Relaxed structures: ScY on amorphous HfO2

The learned potential PET-MAD made the oxide and the electrode by melting and quenching. DFT then relaxed the atoms toward forces of 0.1 eV/Å.

A periodic stack of oxide and electrode (Hf42O84Sc21Y21), relaxed in r2SCAN:
168
Lattice="10.5 0 0 0 10.5 0 0 0 25.6171" pbc="T T T"
Hf 1.801 0.623 0.068
Hf 5.343 0.2 0.239
O 8.847 3.055 0.229
Hf 3.917 5.656 0.15
Hf 6.855 7.101 0.817
O 6.81 9.28 0.814
O 1.293 2.38 1.151
O 0.175 7.752 1.222
O 5.592 5.644 1.376
O 8.959 0.696 1.564
O 0.414 4.756 1.671
O 4.404 9.659 1.731
O 3.297 4.553 1.836
O 3.291 7.071 1.823
O 1.684 10.179 1.91
O 5.892 1.219 2.029
O 8.462 6.651 2.14
Hf 10.239 9.565 2.069
O 6.183 7.659 2.737
Hf 1.833 3.598 2.792
Hf 10.419 6.321 2.756
Hf 3.023 8.816 2.931
Hf 6.434 9.722 2.861
Hf 4.525 5.902 3.136
O 8.499 9.008 3.14
Hf 8.857 1.867 3.205
O 1.024 7.925 3.54
O 2.801 1.991 3.619
Hf 4.782 1.962 3.558
O 5.332 3.887 3.645
O 10.135 0.327 3.927
O 0.124 2.715 3.87
O 7.506 0.684 4.115
Hf 7.775 7.178 4.068
O 4.881 10.43 4.142
O 1.087 5.016 4.236
O 4.059 7.675 4.246
O 8.002 3.312 4.268
O 9.137 5.701 4.295
O 6.117 6.048 4.756
O 2.138 9.865 4.809
O 6.871 8.816 5.06
Hf 8.769 9.88 5.233
Hf 1.192 1.179 5.302
Hf 9.805 4.069 5.323
O 9.477 8.016 5.299
Hf 6.367 4.071 5.472
O 5.468 2.119 5.565
Hf 1.031 8.395 5.645
Hf 2.51 4.908 5.819
Hf 5.717 0.006 5.982
O 2.193 2.875 6.127
Hf 4.707 7.004 6.09
O 2.425 6.934 6.261
O 10.052 2.235 6.395
O 0.072 10.122 6.374
O 4.55 4.776 6.515
O 8.117 4.208 6.601
O 7.634 0.05 6.84
O 0.208 5.03 6.934
O 5.008 8.85 6.937
Y 4.022 2.406 7.444
Y 7.943 2.059 7.875
Sc 8.77 5.529 8.034
Y 0.789 3.113 8.21
Y 7.1 8.473 8.18
Y 1.539 6.629 8.476
Sc 5.122 5.204 8.565
Y 0.175 9.89 8.648
Y 3.862 9.64 8.748
Sc 5.084 2.352 10.533
Sc 7.372 4.301 10.629
Sc 2.015 1.243 10.719
Sc 3.001 4.61 10.746
Sc 6.643 10.235 10.768
Sc 9.253 1.522 10.855
Y 9.216 7.721 11.019
Y 0.039 4.422 11.281
Y 5.701 7.132 11.318
Y 2.203 8.203 11.667
Sc 4.281 10.451 12.709
Sc 10.468 10.474 13.065
Y 7.083 2.086 13.23
Sc 4.972 4.546 13.205
Sc 8.364 5.417 13.383
Sc 2.541 2.415 13.557
Sc 1.667 5.601 13.761
Y 7.326 9.197 13.906
Sc 10.09 2.966 14.284
Sc 4.198 7.618 14.363
Sc 2.127 9.755 14.931
Sc 10.061 7.765 14.957
Y 6.746 6.299 15.703
Y 4.937 0.68 16.01
Y 9.453 0.202 16.321
Y 3.603 4.521 16.255
Y 7.179 3.045 16.553
Y 1.749 1.763 16.88
Y 10.246 5.016 16.971
Y 4.573 7.919 17.808
Sc 1.421 8.955 17.812
Sc 7.954 8.355 17.9
O 6.048 1.628 18.017
O 8.408 10.409 18.623
Sc 6.575 5.39 18.789
Hf 4.362 2.722 18.92
O 6.098 8.999 19.115
O 0.113 5.18 19.154
O 2.534 1.877 19.329
O 7.88 7.021 19.383
Hf 6.62 0.397 19.526
Hf 1.279 3.566 19.624
O 3.147 4.399 19.551
O 5.154 6.656 19.571
Hf 10.103 0.106 19.744
O 1.556 9.86 19.882
O 5.555 3.955 20.139
O 0.047 2.015 20.205
O 4.791 0.965 20.295
Hf 9.193 5.83 20.436
O 9.952 8.573 20.545
Hf 2.991 0.494 20.918
Hf 4.125 5.534 20.939
Hf 6.496 7.719 20.861
O 7.356 1.615 20.965
Hf 1.437 8.146 21.138
O 9.096 3.926 21.223
Hf 7.124 3.606 21.407
O 2.389 6.416 21.426
O 7.105 9.615 21.494
O 1.276 3.675 21.698
O 9.869 0.347 21.884
O 3.121 9.157 21.851
O 10.46 6.224 22.051
O 5.017 7.228 22.146
O 8.108 7.156 22.062
Hf 10.156 2.423 22.249
O 2.85 1.556 22.533
Hf 9.171 8.967 22.533
O 3.676 4.515 22.597
Hf 6.788 0.721 22.879
O 5.718 2.538 22.927
O 0.682 8.671 22.935
Hf 1.587 5.224 23.011
O 7.306 4.717 23.072
O 8.308 2.229 23.317
O 10.145 4.106 23.584
Hf 3.844 2.852 23.746
Hf 8.971 5.943 23.663
Hf 4.052 8.326 23.65
O 5.284 10.008 23.843
O 8.209 10.179 23.867
O 2.688 6.79 24.259
O 9.257 7.835 24.302
O 0.354 1.746 24.425
Hf 7.048 3.618 24.724
O 2.291 4.035 24.677
O 0.381 5.938 24.767
Hf 0.812 7.976 24.906
O 2.529 9.332 24.862
O 5.068 4.058 25.028
O 6.791 1.464 25.098
O 5.151 7.281 25.069
Hf 8.986 1.04 25.158
O 3.683 1.394 25.326
O 7.777 5.573 25.312
Hf 0.322 3.755 25.507
O 10.469 9.986 25.6

A periodic stack of oxide and electrode (Hf42O84Sc21Y21), relaxed in r2SCAN:
168
Lattice="10.5 0 0 0 10.5 0 0 0 25.4871" pbc="T T T"
Hf 5.36 2.829 0.017
O 6.657 8.522 0.131
Hf 7.044 0 0.229
O 0.739 0.714 0.205
O 4.824 0.776 0.267
O 9.314 7.693 0.322
O 7.208 1.999 0.571
O 0.942 5.462 0.793
Hf 2.437 7.046 0.766
O 3.791 8.588 0.788
O 3.85 2.766 1.442
O 8.645 10.287 1.539
O 9.573 3.145 1.711
O 5.974 3.936 1.688
O 4.011 6.183 1.716
O 6.88 6.43 1.681
Hf 5.433 7.907 1.712
Hf 10.248 1.129 1.908
O 2.612 0.095 1.965
O 5.915 9.932 2.146
O 1.41 7.961 2.166
Hf 9.797 8.203 2.271
Hf 4.344 0.998 2.526
Hf 7.543 2.933 2.52
Hf 0.101 4.654 2.553
O 9.372 6.186 2.596
Hf 4.183 4.385 2.691
O 0.123 10.03 3.041
O 2.133 4.679 3.204
O 6.236 1.619 3.315
O 8.074 8.352 3.259
O 8.729 1.429 3.486
O 0.777 2.061 3.576
Hf 7.422 10.297 3.625
Hf 7.4 6.362 3.709
Hf 1.942 9.348 3.722
O 5.672 7.736 3.768
O 8.015 4.35 3.857
O 3.831 2.519 3.986
O 5.421 5.165 4.082
O 3.793 10.262 4.208
O 0.255 7.736 4.272
O 0.121 4.731 4.724
O 2.954 7.781 4.703
Hf 2.031 3.084 4.834
Hf 1.525 6.307 5.044
Hf 10.132 1.097 5.13
O 8.799 10.006 5.208
O 6.175 10.182 5.259
Hf 4.749 8.635 5.399
O 8.343 6.773 5.514
O 1.023 9.978 5.492
O 2.808 4.803 5.793
Hf 4.54 1.273 5.898
Hf 8.82 4.5 5.994
O 8.828 2.409 6.085
Hf 4.942 5.122 6.066
Hf 9.771 8.344 6.101
O 0.923 2.292 6.415
O 4.762 3.166 6.482
O 6.895 4.816 6.575
O 0.8 6.941 6.707
O 5.083 7.071 6.698
O 4.045 9.898 6.909
Y 7.64 0.389 6.995
Y 1.888 0.268 7.454
Sc 7.339 6.806 7.556
Sc 2.857 3.429 7.674
Sc 10.022 2.574 8.056
Y 6.115 3.19 8.276
Sc 0.135 6.371 8.53
Sc 5.009 10.137 8.772
Y 4.042 6.436 9.019
Y 8.997 9.126 9.336
Sc 8.551 4.635 10.231
Sc 3.344 1.745 10.263
Y 1.915 8.978 10.606
Sc 0.24 1.16 10.735
Sc 7.474 1.589 10.708
Y 1.384 4.306 10.809
Sc 6.596 7.364 11.014
Y 5.413 4.216 11.482
Sc 10.066 6.882 11.791
Y 4.805 10.276 12.315
Y 3.341 6.765 12.484
Y 8.343 9.859 12.861
Sc 9.509 2.795 12.951
Sc 2.998 2.811 13.226
Sc 7.827 5.367 13.457
Y 1.243 0.165 13.717
Y 6.325 2.152 14.284
Sc 5.912 7.933 14.27
Sc 0.776 5.024 14.399
Y 4.684 5.03 14.994
Y 9.905 7.859 14.961
Sc 2.405 7.827 15.382
Sc 3.894 10.455 15.994
Y 7.205 9.824 16.549
Y 2.395 2.848 16.555
Y 8.981 3.006 16.594
Y 7.733 6.151 16.599
Sc 4.811 7.394 17.164
Y 0.575 10.421 17.224
Sc 0.729 5.885 17.434
Sc 5.871 3.248 17.69
O 9.637 1.524 18.296
O 7.404 9.923 18.738
O 1.948 2.305 18.797
Hf 3.562 1.062 19.019
O 5.552 1.754 19.141
Y 2.522 8.297 19.146
Hf 7.768 1.328 19.291
O 1.52 6.193 19.258
O 4.647 7.438 19.301
O 1.025 10.162 19.444
Hf 8.139 4.537 19.552
O 5.841 4.244 19.678
O 7.217 6.402 19.831
Hf 5.738 9.305 19.751
Hf 0.309 2.161 19.904
O 10.232 4.085 19.895
O 3.897 9.893 20.098
O 9.739 7.531 20.467
Hf 5.293 5.985 20.577
O 9.347 0.74 20.793
O 7.737 2.912 20.862
Hf 0.482 5.872 20.901
O 6.526 0.497 20.982
Hf 10.467 9.4 20.98
O 3.649 1.948 21.117
Hf 5.523 2.65 21.056
O 1.646 7.991 21.197
O 6.203 8.177 21.474
Hf 8.058 7.184 21.566
O 4.293 4.333 21.737
O 8.982 5.309 21.716
O 1 1.994 21.803
O 8.71 9.17 22.103
O 1.541 4.803 22.269
O 6.48 5.565 22.263
O 4.127 6.966 22.326
Hf 7.858 0.732 22.49
Hf 2.644 2.931 22.612
O 0.621 9.821 22.877
O 6.406 2.427 22.957
Hf 7.895 3.973 22.999
Hf 2.339 7.879 23.071
O 9.06 2.323 23.2
O 0.271 6.995 23.176
Hf 4.68 5.317 23.54
Hf 5.616 8.455 23.485
O 7.9 7.499 23.623
O 3.77 9.215 23.7
O 6.489 10.261 23.7
Hf 0.321 1.327 23.76
O 2.488 1.202 23.852
Hf 9.719 8.625 24.05
O 0.957 3.232 24.194
O 3.929 3.568 24.216
O 8.944 0.03 24.335
Hf 0.593 5.142 24.266
O 2.641 6.187 24.334
O 9.024 5.04 24.471
O 6.49 4.499 24.579
O 5.48 6.781 24.672
O 1.533 8.59 24.944
Hf 7.524 6.357 25.268
Hf 2.798 10.336 25.343

A periodic stack of oxide and electrode (Hf42O84Sc21Y21), relaxed in r2SCAN:
168
Lattice="10.5 0 0 0 10.5 0 0 0 25" pbc="T T T"
Hf 3.349 6.753 0.013
O 1.055 0.538 0.066
Hf 2.849 10.018 0.069
O 7.994 2.221 0.507
Hf 6.123 9.274 0.478
O 6.768 5.249 0.681
Hf 1.242 4.292 0.806
O 7.372 7.686 0.84
Hf 9.729 0.998 0.851
O 10.264 3.065 1.241
Hf 8.406 4.179 1.256
O 4.482 10.467 1.283
O 4.774 2.766 1.42
Hf 0.566 7.713 1.361
O 9.882 5.811 1.518
O 2.013 6.199 1.509
O 9.945 9.393 1.549
O 4.5 6.186 1.636
Hf 6.327 1.449 1.702
O 2.358 8.901 1.738
O 7.5 10.314 1.951
Hf 6.383 6.647 2.332
O 5.406 8.491 2.321
O 2.546 3.956 2.405
O 7.497 2.744 2.738
O 2.476 0.883 2.815
O 7.678 5.179 2.948
O 9.924 1.063 2.987
Hf 3.844 9.552 3.123
Hf 3.676 2.474 3.238
Hf 8.85 9.504 3.286
Hf 3.356 5.753 3.353
O 0.238 7.589 3.355
O 8.007 7.739 3.44
O 5.177 1.006 3.54
Hf 9.281 6.111 3.799
O 2.95 7.634 3.911
O 9.877 4.062 3.983
O 5.318 6.334 4.236
Hf 1.107 0.875 4.312
Hf 8.687 2.352 4.261
O 4.645 3.781 4.459
O 7.918 0.385 4.722
O 10.339 9.662 4.79
O 2.275 2.488 4.927
O 4.931 9.233 4.877
O 2.301 5.164 4.976
O 2.339 9.955 5.01
Hf 1.242 8.079 5.146
Hf 6.284 4.819 5.446
O 8.007 5.821 5.362
O 0.063 6.271 5.543
Hf 6.003 0.24 5.606
O 10.299 1.949 5.589
O 7.393 3.053 5.594
Hf 0.65 4.156 5.594
Hf 4.796 7.532 6.033
O 4.585 1.494 6.431
Hf 3.677 3.44 6.432
O 4.409 5.455 6.637
O 2.835 7.873 6.554
Y 9.322 10.436 6.695
O 9.775 4.186 7.198
Y 8.91 6.535 7.179
Y 3.01 10.093 7.249
O 1.86 3.926 7.299
Sc 8.002 3.235 7.568
Y 2.365 6.137 7.901
Sc 5.311 1.685 8.432
Sc 0.446 2.771 8.431
Y 6.471 8.932 8.475
Y 5.563 5.326 8.704
Sc 0.238 8.579 9.102
Y 8.532 0.823 9.865
Sc 3.168 3.281 9.907
Sc 10.051 5.604 10.178
Sc 3.608 8.362 10.158
Y 1.761 0.457 10.452
Sc 8.27 7.993 10.902
Y 7.371 3.631 11.098
Sc 2.652 5.764 11.339
Y 5.204 0.624 11.643
Sc 0.351 3.205 11.729
Y 5.612 6.67 12.107
Sc 0.489 7.859 12.095
Y 9.799 0.391 12.91
Sc 4.444 3.589 12.895
Sc 2.191 1.555 13.566
Y 3.06 8.584 13.604
Y 8.631 5.7 13.66
Y 6.988 9.134 13.746
Sc 7.224 2.408 14.076
Y 1.596 5.165 14.249
Sc 4.749 1.191 15.014
Sc 4.8 5.821 15.2
Y 9.96 8.595 15.419
Y 9.97 2.602 15.851
Sc 4.883 8.817 16.198
Y 1.804 0.03 16.58
Sc 7.337 6.796 16.67
Y 7.603 0.209 16.84
Sc 6.307 3.429 17.035
Y 2.677 3.543 16.97
Sc 10.196 5.81 17.074
Sc 2.419 7.123 17.096
O 3.326 8.975 17.585
O 4.61 3.745 18.133
O 7.542 2.991 18.61
O 0.914 7.013 18.617
O 6.994 6.635 18.739
Hf 4.885 6.004 18.794
Hf 10.452 8.754 18.758
O 10.043 4.73 18.892
O 1.389 10.241 18.861
O 6.926 0.089 18.987
Hf 8.037 4.904 19.146
O 2.106 3.34 19.226
Hf 7.049 8.575 19.299
Hf 1.034 1.624 19.529
Hf 3.53 9.512 19.553
Hf 1.351 5.295 19.696
O 4.873 7.917 19.744
O 9.638 1.478 19.83
O 3.509 1.124 19.917
Hf 4.169 3.242 20.049
O 8.941 8.778 20.093
Hf 7.656 1.573 20.195
O 5.83 4.78 20.162
O 3.316 5.159 20.579
O 2.238 8.591 20.623
O 5.813 2.365 20.849
O 8.363 5.274 21.185
O 6.902 8.034 21.24
O 0.678 6.523 21.388
O 1.489 1.344 21.567
O 0.879 4.117 21.579
O 4.548 9.762 21.571
O 8.137 2.843 21.834
O 7.658 0.297 21.867
Hf 6.647 4.202 21.913
Hf 3.447 0.903 22.07
O 3.647 3.064 22.192
O 10.442 9.374 22.166
Hf 5.184 7.955 22.274
Hf 8.442 8.959 22.269
Hf 1.5 8.058 22.367
Hf 9.913 5.215 22.528
Hf 2.558 4.789 22.557
O 3.273 6.923 22.721
O 6.073 6.023 22.851
O 2.308 9.955 23.041
Hf 0.402 0.601 23.11
O 9.129 7.154 23.166
Hf 7.784 1.635 23.49
O 6.137 3.085 23.563
O 6.736 8.517 23.577
O 9.814 2.123 23.71
O 3.834 1.111 24.032
O 1.08 5.428 23.956
O 8.664 4.753 24.105
O 8.993 10.38 24.095
O 3.888 5.012 24.23
Hf 7.484 6.479 24.216
Hf 4.311 3.014 24.488
O 4.389 8.464 24.501
O 2.247 3.174 24.558
O 1.616 8.047 24.551
O 6.352 0.622 24.723

A periodic stack of oxide and electrode (Hf42O84Sc21Y21), relaxed in r2SCAN:
168
Lattice="10.5 0 0 0 10.5 0 0 0 25.3007" pbc="T T T"
O 9.412 0.396 0.084
O 4.721 0.438 0.192
O 8.892 8.447 0.18
Hf 3.155 1.797 0.294
Hf 5.704 4.482 0.332
O 1.201 1.409 0.507
Hf 3.502 7.011 0.535
Hf 7.413 7.134 0.729
O 9.326 5.96 0.993
O 8.841 2.997 1.21
O 5.482 7.81 1.201
O 7.098 10.328 1.171
O 1.742 6.196 1.279
O 0.6 9.467 1.553
O 4.237 5.5 1.697
O 3.134 8.69 1.66
Hf 7.165 1.929 1.885
O 6.928 5.427 1.869
Hf 5.002 9.721 1.851
O 2.784 3.007 1.994
O 5.514 3.197 2.044
Hf 9.116 9.594 1.989
O 3.325 0.585 2.442
Hf 9.028 4.641 2.492
O 8.054 7.981 2.603
O 0.361 3.817 2.8
Hf 2.416 4.853 2.758
O 8.688 0.849 2.883
Hf 1.822 9.87 3.113
O 5.839 0.946 3.169
O 7.614 3.417 3.442
Hf 5.446 4.99 3.384
Hf 4.131 2.332 3.466
O 5.091 9.062 3.758
O 10.225 9.287 3.955
O 0.972 1.015 4.134
O 8.905 5.717 4.218
O 3.58 5.924 4.196
Hf 7.905 7.528 4.537
Hf 0.812 2.999 4.612
O 1.042 5.349 4.571
O 6.106 6.652 4.623
O 2.32 8.648 4.681
Hf 9.285 0.498 4.815
O 2.818 3.402 4.782
O 5.47 3.557 4.889
O 7.692 9.475 4.938
Hf 4.291 7.694 5.042
Hf 5.813 10.488 5.103
O 4.173 1.152 5.245
O 9.465 2.539 5.199
Hf 7.458 3.254 5.525
O 7.417 1.248 5.629
Hf 2.572 5.282 6.036
O 9.325 7.533 6.032
Hf 0.624 8.618 5.965
Hf 10.033 5.602 6.068
O 4.924 9.106 6.311
Sc 4.279 2.731 6.562
O 0.847 3.987 6.567
O 8.313 4.672 6.637
O 9.973 10.339 6.627
O 3.982 6.568 6.733
O 1.195 6.793 6.779
Y 7.861 0.608 7.787
Y 3.739 9.991 7.9
Sc 0.548 0.032 8.423
Y 1.307 3.414 8.637
Sc 7.986 4.317 8.598
Y 4.68 6.1 8.758
Sc 1.297 7.305 8.875
Sc 5.615 2.399 9.325
Y 8.422 7.818 9.526
Sc 5.961 9.865 10.144
Sc 8.538 1.909 10.483
Sc 2.893 1.224 10.618
Sc 10.009 5.231 10.966
Sc 0.161 9.657 11.127
Y 3.273 8.529 11.271
Y 2.849 4.793 11.666
Sc 0.481 2.35 11.85
Y 6.739 4.37 11.928
Sc 7.897 10.17 12.348
Sc 5.336 1.4 12.414
Sc 6.125 7.546 12.366
Sc 9.321 7.553 12.86
Sc 8.55 2.215 14.011
Sc 0.103 4.487 14.098
Y 1.567 7.269 14.051
Y 2.684 2.538 14.289
Y 0.531 10.356 14.395
Y 4.306 9.646 14.53
Y 4.516 5.738 14.745
Y 7.64 5.915 14.785
Sc 5.775 2.294 15.182
Y 7.671 9.561 15.233
Sc 9.911 7.802 16.641
Sc 10.322 2.125 16.913
Y 1.968 5.103 16.906
Sc 9.198 4.87 17.117
Y 2.515 8.363 17.483
Y 3.068 1.162 17.576
Y 5.965 7.661 17.682
Y 5.776 4.277 17.926
Y 6.877 0.577 18.227
O 0.349 8.469 18.411
O 9.004 1.397 18.467
O 7.926 4.515 18.631
Hf 0.075 10.403 18.885
O 4.649 0.789 19.178
O 1.858 5.072 19.231
O 4.028 8.023 19.157
O 6.463 2.565 19.302
O 5.976 6.136 19.376
Hf 0.34 6.649 19.454
O 6.391 9.248 19.477
O 4.257 4.116 19.599
Hf 1.169 3.307 19.746
Hf 8.507 2.91 19.768
Hf 3.587 6.091 19.751
O 8.875 7.4 20.064
O 8.926 10.042 20.173
Hf 7.775 5.747 20.327
Hf 4.45 9.605 20.286
O 9.885 4.987 20.356
Hf 4.745 2.433 20.501
O 2.672 2.152 20.565
O 1.816 7.143 20.735
O 0.767 0.227 20.786
O 10.168 2.555 21.004
Hf 7.651 8.75 21.024
O 7.666 1.558 21.334
O 7.894 4.139 21.645
Hf 9.516 0.706 21.775
O 4.396 0.791 21.886
O 1.581 4.301 21.947
O 4.017 6.269 21.907
O 7.133 6.874 21.853
O 5.61 8.9 21.939
O 2.974 9.333 21.881
Hf 2.232 0.84 22.125
O 5.151 3.421 22.325
Hf 10.123 4.311 22.424
Hf 2.391 7.488 22.608
O 8.61 9.571 22.68
Hf 6.993 2.643 22.969
O 9.96 6.148 23.092
Hf 3.286 4.268 23.222
Hf 5.674 6.962 23.2
O 0.427 0.635 23.266
O 9.066 2.513 23.391
O 2.547 2.378 23.495
Hf 4.714 10.024 23.535
O 6.491 0.704 23.554
O 2.238 5.936 24.029
O 3.958 8.085 23.997
O 1.07 8.136 24.154
O 2.734 10.482 24.177
O 6.467 8.514 24.319
O 4.599 5.657 24.351
O 0.295 4.175 24.536
O 6.966 5.878 24.529
Hf 7.792 9.972 24.478
Hf 0.303 6.23 24.901
Hf 0.883 9.999 24.878
O 6.768 2.893 25.015
O 4.027 3.472 25.005
Hf 10.104 2.409 25.148

A periodic stack of oxide and electrode (Hf42O84Sc21Y21), relaxed in r2SCAN:
168
Lattice="10.5 0 0 0 10.5 0 0 0 25.2812" pbc="T T T"
Hf 4.636 0.105 0.014
Hf 2.036 5.466 0.161
Hf 1.069 0.835 0.378
O 10.035 2.176 0.422
O 7.422 5.626 0.405
Hf 8.175 1.179 0.58
Hf 7.005 7.597 0.676
Hf 0.033 8.348 0.839
O 9.678 10.244 0.813
O 9.373 4.37 1.155
O 6.135 0.968 1.256
O 1.561 9.646 1.357
O 1.819 7.073 1.526
O 4.387 9.26 1.543
O 5.939 3.908 1.686
O 1.287 4.579 1.781
O 1.577 1.882 2.061
O 7.323 9.102 2.157
Hf 7.765 4.728 2.269
O 8.22 2.334 2.438
Hf 10.432 3.059 2.442
O 7.28 6.654 2.645
O 9.91 7.349 2.559
Hf 2.675 8.804 2.906
O 4.188 0.923 2.994
Hf 5.638 2.408 2.973
Hf 5.681 9.871 3.133
Hf 0.77 5.929 3.22
O 9.402 4.636 3.574
Hf 8.334 8.022 3.764
O 10.222 1.467 3.876
Hf 2.508 1.861 3.868
O 1.358 3.72 4.035
O 1.908 10.287 4.047
O 4.168 3.163 4.077
O 1.904 7.357 4.122
O 4.354 8.695 4.067
O 6.522 1.013 4.171
O 6.999 3.727 4.318
Hf 8.399 1.96 4.609
O 5.205 6.024 4.679
O 6.766 8.987 4.817
O 9.936 8.796 4.982
O 0.231 5.798 5.269
O 8.165 6.845 5.359
Hf 0.31 0.16 5.487
Hf 5.149 4.318 5.62
O 8.607 0.309 5.743
Hf 8.64 4.934 5.657
Hf 5.237 7.647 5.749
O 1.799 1.813 5.847
O 9.667 3.059 5.883
Hf 1.175 4.112 6.108
Hf 1.206 7.443 6.179
O 3.217 4.237 6.427
Y 6.24 0.479 6.461
O 3.313 7.439 6.515
O 5.293 2.461 6.723
Hf 8.534 8.813 6.746
O 1.475 9.468 6.74
O 6.703 7.904 7.282
O 10.043 7.661 7.48
Y 3.237 2.09 7.583
Sc 3.206 9.137 7.742
Sc 3.333 5.787 7.903
Sc 9.598 2.831 7.983
Sc 6.487 3.217 8.233
Sc 6.859 6.088 8.181
Y 10.469 5.82 8.822
Y 0.309 9.466 8.903
Y 5.951 9.004 9.255
Sc 8.084 0.637 9.458
Sc 2.275 3.729 10.336
Sc 2.883 0.254 10.491
Sc 8.145 3.77 10.79
Sc 5.291 2.045 10.949
Y 2.406 7.396 10.921
Y 5.408 5.892 11.14
Sc 10.479 1.881 11.174
Y 8.381 7.589 11.368
Sc 0.183 5.118 12.433
Sc 4.864 9.518 12.55
Y 0.418 9.535 12.658
Y 7.812 0.301 12.921
Y 2.519 1.493 13.384
Y 3.337 4.68 13.391
Sc 7.624 4.68 13.565
Sc 5.577 2.184 14.052
Y 9.924 2.527 14.591
Sc 9.944 7.21 14.625
Y 6.623 7.59 14.569
Y 2.792 7.835 14.597
Sc 1.266 4.974 15.925
Sc 0.909 10.358 15.934
Y 5.439 4.787 15.964
Y 4.976 10.025 16.1
Sc 8.428 9.737 16.463
Sc 7.217 2.059 16.805
Y 3.225 2.433 16.757
Y 8.77 5.064 16.872
O 6.847 4.194 17.507
Sc 0.222 7.768 17.489
Y 3.27 6.326 18.029
O 0.67 9.824 18.144
Y 0.09 2.319 18.344
O 8.664 9.086 18.535
Hf 7.028 7.599 18.565
Hf 2.602 10.225 18.62
O 9.518 4.217 18.765
O 2.404 1.789 18.881
O 6.899 1.988 18.852
O 5.14 7.024 18.967
O 2.863 8.27 19.167
Hf 6.316 3.78 19.396
Hf 7.675 0.259 19.476
O 10.363 7.274 19.489
Hf 0.377 5.322 19.653
O 6.363 9.123 19.718
O 7.289 5.989 19.9
O 9.637 1.093 20.04
O 2.541 5.528 20.023
Hf 2.978 3.399 20.101
Hf 10.189 9.207 20.113
O 4.036 10.342 20.094
Hf 4.521 8.338 20.378
O 4.862 2.663 20.478
O 0.899 3.279 20.556
O 1.213 10.345 20.976
O 8.531 9.66 21.149
O 7.338 3.746 21.153
O 6.765 0.962 21.514
Hf 4.653 0.989 21.575
Hf 0.364 1.684 21.648
Hf 7.033 5.733 21.899
O 0.535 5.835 21.894
O 5.179 6.756 21.926
O 2.989 8.068 21.876
O 2.745 1.734 21.965
Hf 2.466 6.016 21.992
O 0.052 8.362 21.953
O 3.234 4.202 22.18
O 5.286 9.416 22.176
O 7.802 7.572 22.606
Hf 7.245 9.607 22.664
Hf 7.315 2.529 22.814
O 9.393 2.56 22.771
Hf 1.615 9.388 22.804
O 8.691 5.22 23.125
O 6.096 4.308 23.168
Hf 9.762 7.012 23.249
O 0.866 0.646 23.552
O 5.043 1.668 23.568
Hf 4.509 7.863 23.58
Hf 3.121 2.844 23.734
O 7.789 0.559 23.945
O 2.93 6.555 23.936
O 3.365 9.493 24.058
O 1.315 3.594 24.286
O 0.729 8.311 24.27
Hf 9.705 3.974 24.467
O 6.049 9.058 24.588
O 0.183 5.842 24.723
O 7.668 2.998 24.824
O 3.763 4.243 25.113
Hf 5.776 4.666 25.072
O 5.312 6.665 25.064
O 8.765 7.864 25.086
O 3.042 1.345 25.22
